Relaxed surfaces of MgCrO4 (Cmcm)

Miller indices refer to the conventional cell with roughly a = 5.5 Å, b = 8.3 Å, c = 6.3 Å. A slab's termination, or an adsorbate's site, needn't be the most stable one. Unless it was free, the lattice is the bulk crystal's, which may come from another functional.

A (011) slab with H added as an adsorbate (Cr6HMg6O24, net moment 1 μB), relaxed in r2SCAN with the first 19 atoms held:
37
Lattice="5.4848 0 0 0 10.4585 0 0 0 21.6131" pbc="T T F"
O 2.742 8.062 5.79
O 2.742 3.125 5.913
O 1.414 5.517 5.997
O 4.071 5.517 5.997
Cr 2.742 4.696 6.471
Mg 0 6.487 7.031
Mg 2.742 1.59 7.103
Cr 2.742 8.472 7.297
O 2.742 10.12 7.367
O 1.341 7.839 8.012
O 4.144 7.839 8.012
O 2.742 4.66 8.1
O 1.37 2.17 8.426
O 4.115 2.17 8.426
O 0 5.094 8.506
O 0 10.328 8.571
Cr 0 1.412 9.015
Mg 2.742 3.305 9.557
Mg 0 8.534 9.557
Cr 0 5.219 10.094
O 0 6.763 10.546
O 0 1.521 10.608
O 1.364 4.453 10.683
O 4.119 4.455 10.682
O 1.346 9.241 11.111
O 4.143 9.24 11.115
O 2.743 2.137 11.154
O 2.742 6.958 11.74
Cr 2.743 8.604 11.825
Mg 2.741 5.035 11.937
Mg 0.002 0.13 12.062
Cr 2.743 1.844 12.793
O 1.374 1.043 13.179
O 4.116 1.05 13.177
O 2.741 8.989 13.343
O 2.74 3.672 13.351
H 2.745 3.763 14.306

A (011) slab with H added as an adsorbate (Cr6HMg6O24, net moment 1 μB), relaxed in r2SCAN with the first 19 atoms held:
37
Lattice="5.4848 0 0 0 10.4585 0 0 0 21.6131" pbc="T T F"
O 2.742 8.062 5.79
O 2.742 3.125 5.913
O 1.414 5.517 5.997
O 4.071 5.517 5.997
Cr 2.742 4.696 6.471
Mg 0 6.487 7.031
Mg 2.742 1.59 7.103
Cr 2.742 8.472 7.297
O 2.742 10.12 7.367
O 1.341 7.839 8.012
O 4.144 7.839 8.012
O 2.742 4.66 8.1
O 1.37 2.17 8.426
O 4.115 2.17 8.426
O 0 5.094 8.506
O 0 10.328 8.571
Cr 0 1.412 9.015
Mg 2.742 3.305 9.557
Mg 0 8.534 9.557
Cr 0 5.206 10.098
O 5.483 6.754 10.541
O 0.008 1.525 10.614
O 1.37 4.45 10.69
O 4.115 4.448 10.687
O 2.747 1.994 11.069
O 4.132 9.244 11.096
O 1.334 9.254 11.12
O 2.732 6.977 11.764
Cr 2.738 8.621 11.827
Mg 5.464 0.124 12.036
Mg 2.744 5.045 11.99
Cr 2.86 1.974 12.704
O 1.335 1.1 13.221
O 4.147 1.099 13.231
O 2.798 3.57 13.239
O 2.754 9.042 13.335
H 0.865 1.537 13.942

A (011) slab with H added as an adsorbate (Cr6HMg6O24, net moment 1 μB), relaxed in HSE06+D4 with the first 19 atoms held:
37
Lattice="5.4848 0 0 0 10.4585 0 0 0 21.6131" pbc="T T F"
O 2.742 8.062 5.79
O 2.742 3.125 5.913
O 1.414 5.517 5.997
O 4.071 5.517 5.997
Cr 2.742 4.696 6.471
Mg 0 6.487 7.031
Mg 2.742 1.59 7.103
Cr 2.742 8.472 7.297
O 2.742 10.12 7.367
O 1.341 7.839 8.012
O 4.144 7.839 8.012
O 2.742 4.66 8.1
O 1.37 2.17 8.426
O 4.115 2.17 8.426
O 0 5.094 8.506
O 0 10.328 8.571
Cr 0 1.412 9.015
Mg 2.742 3.305 9.557
Mg 0 8.534 9.557
Cr 0 5.209 10.079
O 5.484 6.74 10.512
O 0.004 1.516 10.587
O 1.359 4.465 10.668
O 4.124 4.466 10.661
O 2.744 1.997 11.03
O 1.344 9.242 11.101
O 4.129 9.231 11.08
O 2.734 6.976 11.71
Cr 2.74 8.603 11.789
Mg 5.469 0.113 12.032
Mg 2.744 5.038 11.97
Cr 2.868 1.965 12.654
O 1.343 1.099 13.18
O 4.142 1.093 13.187
O 2.794 3.558 13.19
O 2.753 8.998 13.284
H 0.868 1.558 13.88
